Relaxed surfaces of Hf6BeGe2 (P-62m)

Miller indices refer to the conventional cell with roughly a = 7.5 Å, c = 3.5 Å. A slab's termination, or an adsorbate's site, needn't be the most stable one. Unless it was free, the lattice is the bulk crystal's, which may come from another functional.

A (20-21) slab (5 Be, 10 Ge and 30 Hf atoms), relaxed in r2SCAN with the first 16 atoms held:
45
Lattice="7.3333 0 0 3.6666 9.67 0 0 0 26.2291" pbc="T T F"
Hf 6.442 0.361 11.058
Hf 4.361 2.75 11.092
Be 7.333 2.75 11.092
Hf 6.442 5.138 11.125
Hf 8.819 7.19 11.545
Ge 7.333 9.654 11.491
Hf 1.782 4.124 12.289
Hf 1.486 1.059 13.033
Ge 3.667 8.264 13.087
Hf 6.442 3.111 13.453
Hf 4.361 5.499 13.486
Be 7.333 5.499 13.486
Hf 6.442 7.887 13.52
Hf 5.153 0.269 13.94
Ge 3.667 2.734 13.886
Hf 9.115 6.874 14.684
Hf 5.423 8.381 7.713
Ge 3.673 2.727 8.272
Hf 5.055 5.238 8.415
Hf 2.814 7.199 8.643
Hf 6.386 2.41 8.746
Be 10.786 9.585 8.678
Ge 7.353 6.836 8.943
Hf 8.031 9.667 8.87
Hf 8.882 4.405 9.236
Hf 1.765 1.322 9.733
Hf 5.156 7.978 10.639
Ge 3.651 5.525 10.731
Ge 7.311 1.34 15.475
Hf 1.486 3.792 15.464
Hf 2.813 0.951 15.93
Hf 6.458 5.887 15.86
Hf 4.356 8.231 15.868
Be 7.386 8.269 15.882
Ge 3.661 5.466 16.216
Hf 5.181 3.038 16.45
Hf 9.12 9.623 17.12
Hf 8.955 6.604 17.743
Ge 7.366 4.221 17.995
Hf 0.701 1.434 18.082
Be 3.58 1.502 18.214
Hf 6.372 8.6 18.195
Hf 2.727 3.856 18.307
Hf 5.043 5.871 18.511
Ge 3.687 8.362 18.702
